Relaxed surfaces of CsMg2RhTa3O12H (P-1)

Miller indices refer to the conventional cell with roughly a = 10.7 Å, b = 8.8 Å, c = 9.3 Å, alpha = 121.9°, beta = 89.2°, gamma = 128.0°. A slab's termination, or an adsorbate's site, needn't be the most stable one. Unless it was free, the lattice is the bulk crystal's, which may come from another functional.

A (2-32) slab (8 Cs, 8 H, 16 Mg, 96 O, 8 Rh and 24 Ta atoms), relaxed in r2SCAN with the first 68 atoms held:
160
Lattice="13.9799 0 0 -6.0212 12.6851 0 0 0 28.405" pbc="T T F"
O 3.726 0.884 11.975
O 10.646 4.722 11.986
O 4.28 9.489 12.031
Ta 8.632 5.08 12.142
O -0.712 8.763 12.095
H 2.303 5.238 12.22
Ta 3.116 11.171 12.282
O 8.277 0.202 12.428
Cs 12.739 0.655 12.416
Mg 2.822 2.696 12.433
O 6.707 5.1 12.442
Ta -2.757 8.979 12.362
O 9.343 9.235 12.446
O 1.757 4.492 12.471
O 8.279 3.202 13.079
O -0.751 3.81 13.05
Mg -1.816 5.605 13.088
Cs 2.247 7.647 13.105
O 6.709 8.1 13.093
O -0.378 11.751 13.075
Ta 5.849 9.816 13.239
Ta -2.259 12.007 13.159
H -1.297 3.063 13.302
Ta 6.354 3.222 13.379
O -4.304 12.223 13.426
O 4.339 3.58 13.535
O -2.72 7.417 13.546
O 4.684 11.497 13.49
O 2.195 10.612 13.901
O 8.819 5.914 13.958
O -2.651 10.189 13.973
O 1.678 2.337 14.079
Mg 6.739 6.348 14.122
Rh 1.199 12.406 14.094
O 6.356 1.58 14.326
Rh 0.813 4.196 14.311
Mg -4.727 10.254 14.283
O 4.663 6.413 14.432
O 7.173 10.688 14.447
O -0.183 5.991 14.504
O 3.694 0.338 14.87
O 11.308 5.105 14.915
O 4.732 9.186 14.859
Ta 1.679 0.696 15.026
O 6.316 4.379 14.979
H 9.33 0.855 15.103
Ta 4.271 4.595 15.246
Ta 10.143 6.787 15.166
O -0.245 0.716 15.326
O 2.39 4.851 15.33
O 9.283 8.503 15.312
Cs -0.235 8.956 15.3
Mg 3.828 10.997 15.317
O 8.784 0.108 15.355
O 0.255 12.111 15.934
Mg 5.211 1.221 15.972
Cs 9.274 3.263 15.989
O -0.244 3.716 15.977
O 6.649 7.368 15.959
Ta 4.768 7.623 16.043
O -4.695 11.503 15.963
Ta -1.104 5.432 16.123
H -0.291 11.364 16.185
O 2.724 7.84 16.31
Ta 7.36 11.523 16.263
O 4.307 3.033 16.43
O -2.268 7.113 16.374
O 5.345 11.881 16.419
O 0.553 2.017 8.296
O 1.493 11.032 8.507
Rh 6.761 0.158 8.727
Mg 12.667 2.181 8.663
O 10.62 2.563 8.685
Cs -5.078 11.824 8.702
O 5.873 2 8.86
O 11.998 0.361 9.024
O 3.141 1.243 9.11
O 10.562 5.492 9.149
O -0.2 8.841 9.072
O 3.514 9.102 9.081
Cs 6 4.992 9.317
O 8.372 0.882 9.406
Ta 1.754 9.435 9.417
Ta 1.812 2.665 9.512
O 1.295 4.488 9.541
O 8.829 8.9 9.643
Ta 10.284 0.753 9.669
Mg 9.881 7.177 9.786
H -4.449 9.464 9.993
O -1.419 3.5 10.15
Ta 10.662 3.944 10.097
O -0.498 12.408 10.094
Mg 5.032 9.752 10.227
Ta 4.695 1.621 10.267
O 6.124 8.011 10.27
O 8.673 3.9 10.542
O 1.395 7.697 10.531
O 3.63 3.219 10.564
Ta -0.494 7.657 10.583
O -2.572 8.008 10.63
O 4.14 11.7 10.588
H 5.6 7.512 10.912
O 1.661 10.336 11.124
O 10.314 1.833 11.157
O 1.067 2.207 11.161
Rh 0.177 4.081 11.196
O 8.596 6.706 11.181
O -0.666 5.914 11.311
Mg -0.304 10.841 11.311
Mg 8.181 1.989 11.386
Rh 7.73 8.553 11.385
O -2.324 10.77 11.543
O 6.127 2.366 11.586
O 6.695 10.338 11.553
O 1.907 1.551 16.819
O 4.336 5.833 16.862
O 9.297 6.265 16.852
Mg -0.148 1.929 17.019
Rh 8.262 8.049 17.02
Mg 2.316 5.762 17.094
O 2.678 10.688 17.094
O 6.966 1.71 17.244
O 11.699 2.084 17.248
O 7.396 9.897 17.224
Rh 1.835 12.521 17.209
O 0.351 6.267 17.281
H -3.588 9.09 17.493
O 4.404 0.699 17.841
O -2.128 4.903 17.817
O 4.584 8.595 17.775
Ta 2.506 8.945 17.822
O 13.34 0.018 17.863
O 0.617 8.906 17.874
Ta 3.339 2.296 18.138
O 9.868 8.592 18.135
Mg -3.02 6.851 18.178
O 9.452 0.418 18.255
O 2.51 4.194 18.311
Ta 5.33 12.659 18.308
H 6.461 7.139 18.412
Mg 6.111 9.426 18.619
Ta 11.73 3.164 18.736
O 7.163 7.703 18.762
Ta 6.221 1.252 18.893
O 0.717 12.115 18.864
O -0.338 3.035 18.999
Ta 0.258 7.168 18.988
Cs -3.988 11.61 19.088
O 4.892 2.674 19.295
O -1.502 7.501 19.324
O 2.212 7.762 19.333
O 5.43 11.11 19.256
O 10.015 3.557 19.381
O 2.161 1.917 19.545
O 11.393 1.354 19.72
Mg 9.346 1.737 19.742
Rh 1.272 3.759 19.678
Cs 7.09 4.778 19.703
O 0.519 5.571 19.898
O 7.481 1.901 20.109

A (10-1) slab (4 Cs, 4 H, 8 Mg, 48 O, 4 Rh and 12 Ta atoms), relaxed in r2SCAN:
80
Lattice="8.7315 0 0 2.5387 8.4732 0 0 0 29.9939" pbc="T T F"
Rh 7.617 4.738 8.703
Cs 0.593 0.541 8.867
O 9.451 3.958 8.93
O 3.675 0.664 8.983
O 5.892 6.146 9.042
O 2.859 6.195 9.136
O 8.467 6.313 9.138
O 4.253 3.755 9.235
Mg 5.061 2.07 9.481
H 9.262 3.226 9.529
O 7.032 3.202 9.604
Ta 7.021 7.639 9.635
O 6.156 0.29 9.661
Ta 4.22 5.387 10.02
Mg 10.016 5.498 10.279
O 4.375 7.127 11.443
O 5.48 2.082 11.466
O 5.806 4.889 11.538
O 2.933 4.993 11.514
O 7.191 7.715 11.487
Ta 6.954 3.414 11.619
O 10.158 7.194 11.551
Ta 6.525 0.297 11.674
O 7.96 1.538 11.775
O 8.67 4.443 11.791
Mg 6.018 6.546 12.689
Ta 3.035 6.63 12.723
H 3.241 0.537 13.123
O 6.317 0.313 13.552
O 7.081 3.38 13.561
Cs 3.732 3.054 13.669
Ta 8.724 4.656 13.808
O 2.92 8.24 13.81
O 5.914 8.317 13.773
O 10.398 5.587 13.922
O 7.59 6.184 13.913
Mg 8.015 1.446 13.965
O 4.441 6.063 13.956
O 9.563 2.802 14.196
Rh 7.638 8.004 14.915
Rh 4.44 7.801 15.079
O 8.709 4.529 15.798
O 5.099 1.269 16.038
Mg 10.257 5.886 16.029
O 1.95 1.148 16.081
O 7.873 1.745 16.072
Ta 0.816 2.675 16.186
O 6.165 7.488 16.22
O 9.158 7.565 16.184
Cs 5.808 4.278 16.325
O 2.459 3.951 16.433
O 3.223 7.019 16.442
H 6.299 6.795 16.871
Ta 6.505 0.702 17.27
Mg 3.522 0.785 17.305
O 0.87 2.889 18.203
O 10.312 5.794 18.219
Ta 3.015 7.035 18.319
O 8.114 0.138 18.443
Ta 2.586 3.918 18.375
O 6.607 2.339 18.48
O 3.734 2.442 18.456
O 4.06 5.25 18.528
O 4.888 8.09 18.507
O 5.165 0.205 18.551
Mg 8.255 1.833 19.715
Ta 5.32 1.945 19.974
O 3.384 7.042 20.333
O 2.508 4.13 20.39
Ta 5.058 8.166 20.359
H 9.01 4.106 20.465
Mg 4.479 5.262 20.513
O 5.287 3.577 20.759
O 1.073 1.019 20.856
O 6.681 1.137 20.858
O 3.648 1.186 20.951
O 5.865 6.668 21.011
O 8.821 3.373 21.063
Cs 8.947 6.791 21.127
Rh 1.923 2.594 21.291

A (2-10) slab (4 Cs, 4 H, 8 Mg, 48 O, 4 Rh and 12 Ta atoms), relaxed in r2SCAN:
80
Lattice="9.1639 0 0 0.1661 10.4937 0 0 0 26.7842" pbc="T T F"
Cs 6.206 5.527 8.112
O 6.391 8.577 8.542
O 0.173 8.772 8.53
O 3.121 8.751 8.512
H 1.678 3.911 9.192
O 4.806 2.966 9.274
Rh 3.188 1.708 9.627
O 4.699 0.419 9.719
O 7.525 0.411 9.685
O 1.559 3.086 9.676
Mg 4.751 8.883 9.657
Ta 7.808 8.868 9.666
Ta 1.758 8.95 9.684
O 1.616 0.439 9.805
Mg 9.184 1.591 9.947
O 7.641 3.017 9.861
Ta 6.097 1.769 9.984
O 4.739 6.814 10.338
O 1.696 6.93 10.275
O 7.74 6.924 10.315
O 9.292 8.956 11.128
O 3.15 8.8 11.197
O 6.303 8.835 11.235
O 3.237 2.263 11.51
Ta 3.176 6.825 11.492
O 3.07 4.879 11.585
O 6.344 4.881 11.562
Rh 1.587 3.508 11.747
Mg 0.152 6.964 11.678
Ta 6.301 6.972 11.68
O 6.049 2.196 11.781
O 9.154 2.16 11.85
O 0.083 4.867 11.757
Ta 7.834 3.642 11.866
Mg 4.687 3.805 11.944
H 3.407 1.471 12.035
O 4.72 6.914 12.892
O 1.785 7.003 13.025
O 7.64 6.98 13.047
Cs 7.416 0.07 13.413
Cs 1.914 10.424 13.371
O 1.69 3.514 13.737
O 7.545 3.491 13.759
O 4.61 3.58 13.892
H 5.923 9.023 14.75
Mg 4.643 6.689 14.84
Ta 1.496 6.852 14.919
O 0.176 8.334 14.935
O 9.247 5.627 15.027
Rh 7.743 6.986 15.037
O 3.281 8.297 15.003
Ta 3.029 3.522 15.104
Mg 9.178 3.53 15.106
O 2.986 5.612 15.222
O 6.26 5.615 15.2
Ta 6.154 3.668 15.293
O 6.093 8.231 15.274
O 3.027 1.659 15.55
O 6.181 1.694 15.588
O 0.038 1.537 15.656
O 4.591 3.679 16.446
O 1.59 3.57 16.469
O 7.634 3.563 16.51
Ta 3.233 8.725 16.8
Mg 0.146 8.903 16.838
O 1.689 7.477 16.923
O 7.714 10.055 16.979
Ta 7.572 1.544 17.101
Ta 1.522 1.626 17.118
Mg 4.579 1.611 17.128
O 7.771 7.408 17.108
O 1.805 10.083 17.1
O 4.631 10.075 17.065
Rh 6.142 8.786 17.157
O 4.525 7.528 17.511
H 7.652 6.583 17.592
O 2.939 1.917 18.242
O 6.209 1.742 18.272
O 9.157 1.722 18.254
Cs 3.124 4.967 18.673

A (-211) slab (6 Cs, 6 H, 12 Mg, 72 O, 6 Rh and 18 Ta atoms), relaxed in r2SCAN:
120
Lattice="8.8454 0 0 1.4586 13.7459 0 0 0 28.7156" pbc="T T F"
O 4.741 2.163 7.785
O 9.364 6.291 7.826
O 7.028 4.456 8.225
Mg 5.076 4.122 8.314
O 9.412 10.09 8.276
O 3.935 5.832 8.353
Cs 3.742 10.876 8.373
Mg 9.597 8.114 8.474
H 6.434 13.065 8.475
Ta 8.675 4.944 8.831
O 5.663 13.171 9.052
O 1.037 3.546 9.246
Rh 4.14 1.55 9.392
O 7.835 8.404 9.36
Ta 8.312 10.493 9.719
O 8.166 12.371 9.666
O 2.25 8.022 9.8
O 5.135 8.133 9.764
O 4.11 3.498 9.91
Ta 3.717 6.605 9.966
O 8.237 5.853 10.449
Ta 6.725 7.236 10.393
O 6.435 10.583 10.381
O 2.381 1.346 10.593
O 5.423 5.813 10.645
Cs 8.309 0.872 10.661
Ta 2.396 3.253 10.706
Rh 6.496 12.569 10.843
O 2.494 5.404 10.888
O 4.877 0.848 11.219
O 9.411 10.155 11.187
O 3.424 10.338 11.192
H 5.616 1.372 11.537
Mg 5.191 9.405 11.502
Ta 2.121 8.796 11.736
O 0.835 3.58 11.99
O 3.653 7.767 11.998
O 6.714 8.101 11.997
O 4.744 12.617 11.998
Mg 0.853 5.644 12.099
O 9.613 7.64 12.441
Mg 3.239 0.854 12.46
O 3.2 2.961 12.528
O 7.559 12.369 12.608
O 1.882 12.483 12.607
Ta 3.515 11.458 12.819
H 7.318 5.08 13.119
Mg 9.228 11.036 13.055
O 2.139 9.921 13.331
O 8.01 5.699 13.36
O 5.002 10.187 13.428
O 1.442 1.183 13.491
Cs 4.76 5.209 13.461
Rh 7.876 7.781 13.587
Ta 1.654 3.178 13.809
O 7.545 0.816 13.911
O 7.94 9.757 13.909
O 1.726 5.136 13.954
O 4.527 0.698 14.061
Ta 7.546 13.217 14.289
Ta 1.842 13.562 14.427
O 3.402 12.335 14.654
O 8.835 3.275 14.806
O 6.204 7.896 14.762
O 9.23 12.216 14.804
Ta 6.276 9.855 14.907
Rh 8.899 5.252 15.128
O 6.488 11.85 15.225
O 2.927 2.846 15.288
Cs 3.169 7.824 15.255
O 5.791 3.112 15.385
O 8.765 7.334 15.355
H 9.457 7.953 15.596
Mg 7.547 1.997 15.66
Ta 4.414 1.575 15.897
O 6.047 0.55 16.108
O 0.37 0.663 16.108
O 4.73 10.071 16.187
O 7.162 5.393 16.274
Mg 4.691 12.179 16.255
Mg 7.076 7.388 16.617
O 3.186 0.416 16.718
O 1.216 4.932 16.719
O 4.276 5.266 16.718
O 7.094 9.453 16.725
Ta 5.809 4.237 16.98
Mg 2.738 3.628 17.213
H 2.313 11.66 17.179
O 4.505 2.694 17.524
O 7.364 2.878 17.529
O 3.053 12.185 17.497
O 5.435 7.629 17.828
Rh 1.433 0.464 17.873
Ta 5.533 9.78 18.01
O 2.506 7.22 18.07
O 5.548 11.686 18.122
Cs 8.466 12.161 18.055
O 1.495 2.449 18.335
Ta 1.204 5.796 18.323
O 8.538 7.18 18.267
Ta 4.212 6.428 18.75
O 3.82 9.535 18.806
O 5.679 5.011 18.916
O 8.609 0.662 19.05
Ta 8.463 2.539 18.997
O 2.795 4.9 18.952
Rh 3.789 11.483 19.324
O 8.94 4.628 19.355
O 6.892 9.487 19.47
O 3.725 13.608 19.664
Ta 8.1 8.089 19.884
Mg 7.178 4.919 20.241
H 2.954 13.714 20.241
Cs 4.188 2.157 20.343
O 7.363 2.943 20.44
O 3.995 7.201 20.363
Mg 2.854 8.911 20.401
O 9.746 8.577 20.491
O 7.411 6.742 20.889
O 3.189 10.87 20.931

A (12-3) slab (10 Cs, 10 H, 20 Mg, 120 O, 10 Rh and 30 Ta atoms), relaxed in r2SCAN with the first 70 atoms held:
200
Lattice="8.8454 0 0 2.2434 22.7428 0 0 0 28.8027" pbc="T T F"
O 7.119 6.244 12.056
Cs 5.377 21.019 12.132
Rh 8.839 12.054 12.323
Mg 9.423 19.526 12.284
Ta 7.997 4.481 12.434
H 2.835 20.817 12.418
O 0.515 3.053 12.713
O 7.118 11.041 12.837
O 1.938 18.042 12.777
O 4.927 18.113 12.821
O 3.409 2.952 12.91
O 6.437 3.458 12.909
O 1.121 10.513 12.881
O 4.283 10.571 12.899
O 7.676 18.651 12.986
O 8.836 7.914 13.275
O 7.832 0.365 13.352
O 2.014 0.87 13.351
O 2.74 8.451 13.44
O 9.394 15.524 13.423
O 3.384 15.993 13.361
O 6.546 16.052 13.38
O 4.908 0.769 13.547
O 5.728 8.523 13.484
H 4.832 5.748 13.843
Ta 8.515 22.084 13.827
Rh 7.673 14.511 13.938
Mg 7.089 7.039 13.976
Cs 2.29 5.546 14.128
O 9.393 20.321 14.204
Mg 0.291 1.619 14.273
O 8.099 5.111 14.271
Ta 1.067 9.216 14.268
O 8.624 12.734 14.286
Ta 1.781 16.67 14.295
Ta 3.511 1.844 14.508
O 5.513 5.78 14.517
Ta 4.225 9.298 14.534
O 6.039 13.403 14.532
Mg 5.001 16.895 14.529
O 6.987 20.936 14.598
Cs 3.002 12.969 14.675
Mg 7.048 11.475 14.826
Rh 6.465 4.003 14.865
H 9.305 12.766 14.96
Ta 7.866 19.173 14.976
O 8.409 9.992 15.319
O 9.229 17.745 15.256
O 1.908 2.521 15.441
O 7.591 2.462 15.423
O 4.743 2.99 15.38
O 2.552 10.063 15.363
O 5.301 10.601 15.528
O 3.278 17.644 15.452
O 6.306 18.15 15.451
O 8.705 22.606 15.817
O 1.009 7.943 15.904
O 4.171 8.001 15.922
O 7.7 15.057 15.894
O 1.883 15.562 15.893
O 0.365 0.401 15.982
O 3.354 0.472 16.026
O 7.02 7.473 15.965
O 4.777 15.461 16.089
Ta 6.14 14.034 16.369
H 4.701 20.44 16.385
Rh 5.298 6.46 16.48
Mg 6.958 21.731 16.519
O 7.019 12.27 16.747
Cs 2.158 20.238 16.67
Cs 6.328 21.179 7.728
O 6.957 17.895 8.141
O 2.529 1.279 8.16
O 5.772 9.723 8.239
O 8.963 9.308 8.34
O 8.171 1.857 8.356
O 2.948 8.954 8.412
O 3.704 16.427 8.384
O 9.611 16.706 8.467
O 5.354 1.097 8.735
Cs 5.594 6.513 8.715
Mg 0.782 0.446 8.834
O 2.775 13.671 8.816
Ta 2.23 15.525 8.939
O 3.772 21.244 8.911
Rh 1.276 7.985 8.958
H 9.29 21.921 9.088
Ta 3.801 2.05 9.22
O 5.172 3.524 9.244
Ta 4.255 9.945 9.244
Mg 5.157 17.607 9.165
O 2.424 6.208 9.335
Mg 7.481 10.126 9.305
Ta 8.296 17.77 9.416
O 10.183 21.982 9.444
Ta 6.876 2.465 9.463
O 8.603 6.652 9.49
O 9.408 14.26 9.647
Rh 2.408 20.252 9.749
Mg 1.006 4.893 9.9
Ta 1.499 12.616 10.024
O 2.924 11.237 10.075
O 9.378 19.131 10.137
O 2.22 3.24 10.214
H 2.865 6.432 10.163
O 8.806 11.507 10.291
O 3.533 18.616 10.335
O 7.861 3.897 10.389
O 5.768 11.044 10.439
O 6.626 18.591 10.48
O 4.401 8.872 10.798
O 2.339 15.936 10.796
O 0.735 0.839 10.861
O 3.679 1.259 10.943
O 1.454 8.291 10.917
O 5.089 16.47 10.909
O 8.067 16.515 10.905
O 6.732 1.461 11.026
O 7.292 8.817 10.976
H 7.258 13.817 11.25
Ta 8.609 7.379 11.258
Rh 10.082 22.573 11.417
Cs 4.701 13.587 11.547
Mg 9.403 15.091 11.481
Ta 1.89 2.051 11.748
O 0.683 5.589 11.739
Ta 3.484 17.348 11.725
Mg 2.68 9.654 11.756
O 1.679 13.159 11.811
O 2.109 20.775 11.781
Ta 5.903 9.906 11.95
O 7.871 13.816 11.989
Ta 6.589 17.39 11.988
O 8.431 21.487 11.994
Mg 5.197 2.108 12.143
Mg 8.94 16.406 16.659
Ta 7.548 1.124 16.814
O 6.266 4.698 16.814
O 7.95 19.77 16.808
Ta 8.235 8.608 16.852
O 3.613 5.355 16.992
Mg 2.612 8.86 17.047
O 5.426 20.482 17.022
Ta 1.808 1.166 17.078
O 4.609 12.925 17.064
Ta 3.402 16.463 17.054
Mg 4.735 3.423 17.321
Cs 0.591 4.927 17.255
Rh 6.299 18.684 17.385
Ta 5.529 11.136 17.544
H 6.879 4.697 17.553
O 6.846 9.697 17.826
O 7.405 17.053 17.777
O 0.203 2.044 17.893
O 6.07 1.999 17.898
O 3.838 10.223 17.886
O 10.458 17.255 17.86
O 4.557 17.675 17.941
O 2.953 2.578 18.007
O 9.736 9.643 18.005
O 9.755 22.666 18.323
O 8.37 7.47 18.363
O 6.276 14.617 18.414
O 5.332 7.007 18.511
O 4.002 22.641 18.467
H 2.427 12.082 18.639
O 3.072 15.274 18.588
O 2.368 7.278 18.728
O 7.002 22.126 18.666
Ta 3.793 5.898 18.779
Mg 4.286 13.621 18.903
Rh 5.128 21.005 19.054
O 4.73 4.255 19.156
O 5.534 11.862 19.313
Ta 7.261 16.049 19.34
Ta 5.841 0.744 19.387
O 6.198 19.275 19.358
Mg 6.656 8.388 19.497
O 2.868 12.306 19.468
Mg 0.135 0.907 19.638
Ta 1.037 8.569 19.559
O 8.965 14.99 19.558
Ta 10.337 16.464 19.582
H 7.091 19.336 19.715
Rh 4.016 10.529 19.844
Ta 3.062 2.989 19.863
O 3.763 20.013 19.891
O 2.517 4.844 19.987
Mg 4.51 18.068 19.968
Cs 8.543 12.001 20.088
O 8.783 17.417 20.067
O 4.526 1.808 20.336
O 1.588 2.087 20.419
O 2.344 9.56 20.39
O 5.966 16.657 20.447
O 5.174 9.206 20.462
O 8.365 8.791 20.563
O 2.763 17.235 20.643
O 7.18 0.619 20.662
Cs 10.053 20.078 21.075

A (1-22) slab (6 Cs, 6 H, 12 Mg, 72 O, 6 Rh and 18 Ta atoms), relaxed in r2SCAN with the first 50 atoms held:
120
Lattice="8.7702 0 0 0.0362 14.975 0 0 0 28.5025" pbc="T T F"
H 8.293 5.662 12.139
O 4.978 9.685 12.084
O 4.857 14.64 12.146
O 7.691 10.316 12.154
O 1.911 10.422 12.237
O 2.3 0.516 12.446
O 5.291 4.704 12.36
O 8.311 4.74 12.399
O 2.416 5.333 12.524
Cs 7.846 14.872 12.511
Mg 3.148 8.952 12.894
Ta 0.411 11.422 12.915
Ta 6 11.125 13.008
Mg 3.263 13.596 13.029
O 3.959 2.24 13.399
Cs 7.336 7.675 13.412
O 6.834 2.833 13.525
O 4.075 7.056 13.477
O 1.084 2.869 13.563
O 4.501 12.125 13.686
H 6.852 1.91 13.784
O 1.555 7.907 13.777
O 7.49 12.232 13.769
O 1.434 12.863 13.839
Ta 2.217 1.476 14.169
Mg 5.095 3.792 14.171
Rh 8.308 3.988 14.347
Ta 2.416 6.157 14.337
O 0.364 10.295 14.646
O 6.074 10.162 14.696
O 3.171 9.767 14.832
O 3.217 14.671 14.825
O 0.763 0.474 14.992
O 0.809 5.378 14.985
O 6.677 4.982 15.121
O 3.616 4.85 15.172
Ta 1.564 8.988 15.48
Rh 4.442 11.157 15.47
Mg 7.655 11.353 15.646
Ta 1.764 13.668 15.648
O 2.547 2.282 15.978
O 5.26 2.913 16.048
O 2.425 7.238 16.04
H 5.898 13.235 16.033
O 8.25 3.019 16.131
O 8.675 8.089 16.34
O 2.896 12.276 16.254
O 5.916 12.312 16.293
Cs 5.414 7.469 16.405
O 8.792 12.905 16.418
O 1.268 2.904 8.217
O 7.314 2.106 8.376
O 4.127 2.794 8.373
Cs 1.867 7.556 8.448
O 4.854 7.683 8.614
Mg 5.535 1.421 8.937
Cs 0.984 14.786 9.058
Ta 8.377 3.332 9.25
Ta 2.776 3.676 9.231
O 6.041 14.337 9.169
Mg 5.606 6.008 9.296
O 3.459 10.102 9.547
O 6.345 9.879 9.562
O 6.95 4.604 9.698
O 0.587 9.896 9.841
O 1.073 4.698 9.886
O 3.809 5.244 9.862
O 3.795 0.387 9.954
Ta 4.871 8.914 10.041
Mg 7.658 11.018 10.329
Rh 2.06 11.151 10.412
H 0.526 9.235 10.544
Ta 4.964 13.629 10.496
O 3.358 12.669 10.723
O 5.535 2.216 10.936
O 8.494 2.504 10.922
O 2.67 2.747 10.862
O 5.68 7.082 10.988
O 3.216 7.813 11.111
O 0.39 12.285 11.168
O 6.157 12.332 11.264
Ta 3.949 1.395 11.587
Rh 6.812 3.608 11.573
Ta 4.104 6.214 11.724
Mg 1.25 3.872 11.801
Mg 0.797 1.522 16.692
Ta 6.721 4.008 16.763
Ta 3.592 3.686 16.891
Mg 0.916 6.22 16.962
O 1.557 9.777 17.345
O 7.828 0.657 17.444
O 4.331 10.382 17.393
O 1.62 14.649 17.354
O 7.484 10.395 17.495
O 2.109 4.754 17.55
O 5.105 4.895 17.567
H 4.444 9.461 17.62
O 7.835 5.457 17.662
Ta 8.592 8.955 18
Mg 2.673 11.461 18.122
Rh 5.754 11.649 18.183
Ta 8.778 13.6 18.34
Cs 4.388 0.024 18.483
O 0.801 2.475 18.566
O 3.688 2.975 18.665
O 0.828 7.324 18.69
O 7.078 13.007 18.705
O 6.607 2.952 18.759
Ta 8.001 1.623 18.965
O 1.119 12.328 18.984
O 7.304 8.087 19.14
O 4.263 12.257 19.11
Rh 1.999 3.988 19.349
Ta 7.998 6.174 19.426
Mg 5.127 4.37 19.497
O 8.492 0.066 19.88
O 0.461 4.953 20.149
O 3.386 5.074 20.22
O 6.46 5.587 20.208
H 3.094 5.969 20.412
